Relaxed point defects in TmNiSn (Pnma)

Each is one defect in a periodic cell, named by the atoms that it adds and removes. Nearby atoms may have rearranged, and its site needn't be the most stable one. Unless it was free, the lattice is the bulk crystal's, which may come from another functional.

One Sn vacancy (Ni16Sn15Tm16), relaxed in r2SCAN+rVV10:
47
Lattice="-6.9509 0 7.5629 6.9509 -8.7705 0 13.9018 -17.541 15.1257" pbc="T T T"
Tm 3.333 -5.435 1.571
Tm 6.933 -9.658 2.143
Ni 2.079 -3.305 3.131
Sn 4.698 -7.674 3.197
Ni 4.859 -9.894 4.439
Sn 2.146 -5.491 4.467
Tm 0.075 -3.288 5.313
Tm 3.447 -7.674 6.203
Sn 5.63 -9.868 6.912
Sn -1.361 -5.527 6.947
Ni 1.368 -5.592 6.988
Ni -5.583 -0.987 6.988
Ni 12.483 -16.445 8.235
Ni 5.561 -12.076 8.203
Sn 8.258 -12.093 8.228
Ni 1.549 -7.674 8.196
Tm 10.279 -14.39 9.064
Tm 3.328 -9.729 9.064
Tm -0.018 -5.691 9.706
Tm 13.812 -18.624 9.83
Ni 1.963 -7.674 10.609
Sn 11.78 -16.445 10.74
Sn 4.821 -12.047 10.662
Ni 9.03 -12.044 10.694
Ni 11.852 -18.648 12.016
Ni 4.859 -14.226 12.002
Sn 9.101 -14.243 11.985
Sn 2.15 -9.877 11.985
Tm 0.048 -7.674 12.828
Tm 7.026 -12.061 12.876
Tm 10.472 -16.445 13.572
Tm 3.582 -12.048 13.598
Sn 12.541 -18.592 14.51
Sn 5.63 -14.252 14.475
Ni 8.363 -14.24 14.478
Ni 1.412 -9.88 14.478
Ni 12.512 -20.814 15.766
Sn 15.209 -20.797 15.791
Sn 8.275 -16.445 15.766
Tm 10.284 -18.684 16.697
Tm 13.812 -23.036 17.393
Sn 11.772 -20.843 18.225
Ni 8.977 -16.445 18.246
Ni 11.852 -23.012 19.579
Sn 9.097 -18.628 19.593
Tm 7.067 -16.445 20.517
Tm 10.533 -20.842 21.161
